Relaxed structures: P-3m1 Er2O2Se(01-11) on I4/m CsAgO(110)

3 cells of Er2O2Se(01-11) on 2 of CsAgO(110), with [1-213] along [1-1-1]; the film is strained by +3.3% and +1.0% in the plane and −1.5% along its normal. The learned potential PET-MAD placed the film on the substrate, for up to three pairs of terminations. DFT then relaxed up to 6 Å on each side of the interface, with the rest of the substrate held and the rest of the film rigid, and the same atoms of each slab alone.

The interface (24 Ag, 24 Cs, 42 Er, 66 O and 21 Se atoms), relaxed in r2SCAN+rVV10:
177
Lattice="-3.0746 7.156 0 -9.2237 -7.156 0 0 0 53.76" pbc="T T F"
Cs -9.22 -4.863 6.787
Cs -6.142 -2.274 6.796
Cs -6.145 2.293 6.787
Cs -3.068 4.882 6.796
Ag -9.22 0.006 7.144
Ag -3.071 0.006 7.144
O -9.217 -2.047 7.172
O -3.068 -2.047 7.172
O -9.226 2.062 7.164
O -3.077 2.062 7.164
Ag -9.224 -2.052 9.215
Ag -3.075 -2.052 9.215
Ag -9.222 2.072 9.205
Ag -3.072 2.072 9.205
O -9.224 -2.039 11.265
O -3.075 -2.039 11.265
Ag -9.224 0.007 11.261
Ag -3.075 0.007 11.261
O -9.224 2.054 11.25
O -3.075 2.054 11.25
Cs -9.224 -4.988 11.37
Cs -6.149 -2.159 11.379
Cs -6.149 2.168 11.37
Cs -3.075 4.997 11.379
Cs -9.224 -2.168 14.208
Cs -3.075 -2.168 14.208
Cs -9.224 2.159 14.2
Cs -3.075 2.159 14.2
O -9.224 -5.117 14.313
O -6.149 -2.054 14.328
Ag -6.149 -0.007 14.317
O -6.149 2.039 14.313
O -3.075 5.102 14.328
Ag -3.075 7.149 14.317
Ag -9.224 -5.106 16.36
Ag -6.149 -2.05 16.375
Ag -6.149 2.05 16.36
Ag -3.075 5.106 16.375
Ag -9.224 -7.149 18.417
O -9.224 -5.102 18.406
O -6.149 -2.039 18.421
Ag -6.149 0.007 18.417
O -6.149 2.054 18.406
O -3.075 5.117 18.421
Cs -9.224 -2.159 18.535
Cs -3.075 -2.159 18.535
Cs -9.224 2.168 18.526
Cs -3.075 2.168 18.526
Cs -9.224 -4.997 21.356
Cs -6.149 -2.168 21.364
O -9.23 -1.955 21.414
O -3.068 1.916 21.361
Cs -6.149 2.159 21.356
Cs -3.075 4.988 21.364
Ag -3.067 -0.124 21.563
Ag -9.234 0.088 21.56
O -3.06 -2.147 21.814
O -9.24 2.116 21.775
Ag -3.07 1.963 23.416
Ag -9.193 -1.969 23.472
Ag -9.215 1.974 23.842
Ag -3.039 -2.028 23.886
Cs -6.138 -2.164 25.308
Cs -6.098 2.039 25.34
Cs -9.264 -4.98 25.389
O -3.082 2.063 25.422
Cs -3.008 4.947 25.356
O -9.146 -2.088 25.5
Ag -9.149 -0.052 25.766
Ag -3.041 -0.011 25.835
O -3.039 -2.178 26.018
O -9.159 2.051 25.983
O -6.89 2.575 28.004
O -10.151 0.165 28.101
O -3.801 5.018 28.067
Er -9.049 2.108 28.304
Er -5.978 4.583 28.302
Se -5.926 -1.882 28.53
Se -9.01 -4.312 28.589
Se -2.813 0.493 28.572
Er -12.165 -0.244 28.756
Er -8.856 -1.366 28.934
Er -5.747 1.053 29.021
Er -2.678 3.414 29.016
O -7.877 0.567 29.541
O -4.766 2.982 29.588
O -10.929 -1.826 29.707
O -6.337 -4.55 30.696
O -3.275 -2.155 30.71
O -0.196 0.215 30.841
Er -8.437 -4.967 31.433
Er -5.385 -2.622 31.388
Er -2.347 -0.244 31.449
Se -8.301 -1.998 31.604
Se -5.256 0.388 31.63
Se -2.171 2.753 31.639
Er -8.201 1.028 31.687
Er -5.13 3.422 31.704
Er -11.239 -1.391 31.808
O -10.283 0.582 32.415
O -7.232 2.957 32.395
O -4.162 5.33 32.421
O -8.76 -4.632 33.655
O -5.685 -2.247 33.655
O -2.61 0.139 33.655
Er -7.827 -2.685 34.354
Er -4.753 -0.299 34.354
Er -1.678 2.086 34.354
Se -10.73 -2.066 34.477
Se -7.656 0.319 34.477
Se -4.581 2.705 34.477
Er -10.557 0.938 34.6
Er -7.483 3.323 34.6
Er -4.408 5.709 34.6
O -6.55 -4.268 35.299
O -3.475 -1.883 35.299
O -0.401 0.503 35.299
O -8.104 -2.3 36.546
O -5.029 0.086 36.546
O -1.955 2.471 36.546
Er -10.246 -2.738 37.244
Er -7.172 -0.352 37.244
Er -4.097 2.033 37.244
Se -10.074 0.266 37.367
Se -7 2.652 37.367
Se -3.925 5.037 37.367
Er -6.827 -3.886 37.491
Er -3.752 -1.5 37.491
Er -0.678 0.885 37.491
O -8.968 -4.321 38.189
O -5.894 -1.935 38.189
O -2.819 0.45 38.189
O -10.522 -2.352 39.436
O -7.448 0.033 39.436
O -4.373 2.418 39.436
Er -9.59 -0.405 40.134
Er -6.516 1.98 40.134
Er -3.441 4.365 40.134
Se -6.344 -4.557 40.258
Se -3.269 -2.172 40.258
Se -0.195 0.213 40.258
Er -9.245 -3.939 40.381
Er -6.171 -1.553 40.381
Er -3.096 0.832 40.381
O -8.312 -1.988 41.08
O -5.238 0.397 41.08
O -2.163 2.782 41.08
O -9.844 -0.038 42.366
O -6.769 2.347 42.366
O -3.695 4.733 42.366
Er -11.983 -0.455 43.037
Er -8.909 1.93 43.037
Er -5.834 4.316 43.037
Se -8.765 -4.607 43.175
Se -5.691 -2.222 43.175
Se -2.616 0.163 43.175
Er -8.592 -1.643 43.377
Er -5.517 0.742 43.377
Er -2.443 3.128 43.377
O -10.736 -2.059 44.08
O -7.662 0.326 44.08
O -4.587 2.711 44.08
O -9.229 2.354 45.19
O -6.154 4.739 45.19
O -3.08 7.125 45.19
Er -8.269 -5.258 45.903
Er -5.194 -2.873 45.903
Er -2.12 -0.488 45.903
Er -11.074 -1.62 46.262
Er -7.999 0.765 46.262
Er -4.925 3.15 46.262
Se -8.084 -2.307 46.386
Se -5.01 0.078 46.386
Se -1.935 2.463 46.386
O -10.128 0.335 46.815
O -7.054 2.72 46.815
O -3.979 5.106 46.815

The strained slab of P-3m1 Er2O2Se(01-11) alone (42 Er, 42 O and 21 Se atoms), relaxed in r2SCAN+rVV10:
105
Lattice="-3.0746 7.156 0 -9.2237 -7.156 0 0 0 32" pbc="T T F"
O -10.033 0.205 6.732
O -6.958 2.59 6.732
O -3.883 4.976 6.732
Se -8.992 -4.319 7.107
Se -5.917 -1.934 7.107
Se -2.843 0.451 7.107
Er -12.137 -0.255 7.245
Er -9.062 2.13 7.245
Er -5.988 4.515 7.245
Er -8.817 -1.364 7.588
Er -5.742 1.021 7.588
Er -2.668 3.407 7.588
O -10.917 -1.831 8.277
O -7.842 0.554 8.277
O -4.768 2.94 8.277
O -6.333 -4.575 9.383
O -3.259 -2.189 9.383
O -0.184 0.196 9.383
Er -8.469 -5 10.049
Er -5.394 -2.614 10.049
Er -2.32 -0.229 10.049
Se -8.303 -2.031 10.25
Se -5.229 0.355 10.25
Se -2.154 2.74 10.25
Er -11.244 -1.398 10.388
Er -8.17 0.987 10.388
Er -5.095 3.372 10.388
O -10.297 0.558 11.043
O -7.223 2.944 11.043
O -4.148 5.329 11.043
O -8.755 -4.646 12.291
O -5.68 -2.261 12.291
O -2.606 0.125 12.291
Er -7.823 -2.699 12.989
Er -4.748 -0.313 12.989
Er -1.674 2.072 12.989
Se -10.726 -2.08 13.112
Se -7.651 0.305 13.112
Se -4.576 2.69 13.112
Er -10.553 0.924 13.236
Er -7.478 3.309 13.236
Er -4.404 5.695 13.236
O -6.545 -4.282 13.934
O -3.47 -1.897 13.934
O -0.396 0.489 13.934
O -8.099 -2.314 15.181
O -5.024 0.072 15.181
O -1.95 2.457 15.181
Er -10.241 -2.752 15.879
Er -7.167 -0.366 15.879
Er -4.092 2.019 15.879
Se -10.07 0.252 16.003
Se -6.995 2.637 16.003
Se -3.92 5.023 16.003
Er -6.822 -3.9 16.126
Er -3.748 -1.514 16.126
Er -0.673 0.871 16.126
O -8.964 -4.335 16.825
O -5.889 -1.95 16.825
O -2.815 0.436 16.825
O -10.518 -2.367 18.071
O -7.443 0.019 18.071
O -4.369 2.404 18.071
Er -9.586 -0.419 18.77
Er -6.511 1.966 18.77
Er -3.437 4.351 18.77
Se -6.339 -4.571 18.893
Se -3.265 -2.186 18.893
Se -0.19 0.199 18.893
Er -9.241 -3.953 19.016
Er -6.166 -1.567 19.016
Er -3.092 0.818 19.016
O -8.308 -2.003 19.715
O -5.233 0.383 19.715
O -2.159 2.768 19.715
O -9.839 -0.052 21.002
O -6.765 2.333 21.002
O -3.69 4.718 21.002
Er -11.979 -0.469 21.672
Er -8.904 1.916 21.672
Er -5.829 4.302 21.672
Se -8.761 -4.621 21.81
Se -5.686 -2.236 21.81
Se -2.611 0.149 21.81
Er -8.587 -1.657 22.013
Er -5.513 0.728 22.013
Er -2.438 3.114 22.013
O -10.731 -2.073 22.716
O -7.657 0.312 22.716
O -4.582 2.697 22.716
O -9.225 2.34 23.826
O -6.15 4.725 23.826
O -3.075 7.111 23.826
Er -8.264 -5.272 24.538
Er -5.19 -2.887 24.538
Er -2.115 -0.502 24.538
Er -11.069 -1.634 24.897
Er -7.994 0.751 24.897
Er -4.92 3.136 24.897
Se -8.08 -2.321 25.022
Se -5.005 0.064 25.022
Se -1.931 2.449 25.022
O -10.124 0.321 25.45
O -7.049 2.706 25.45
O -3.975 5.092 25.45
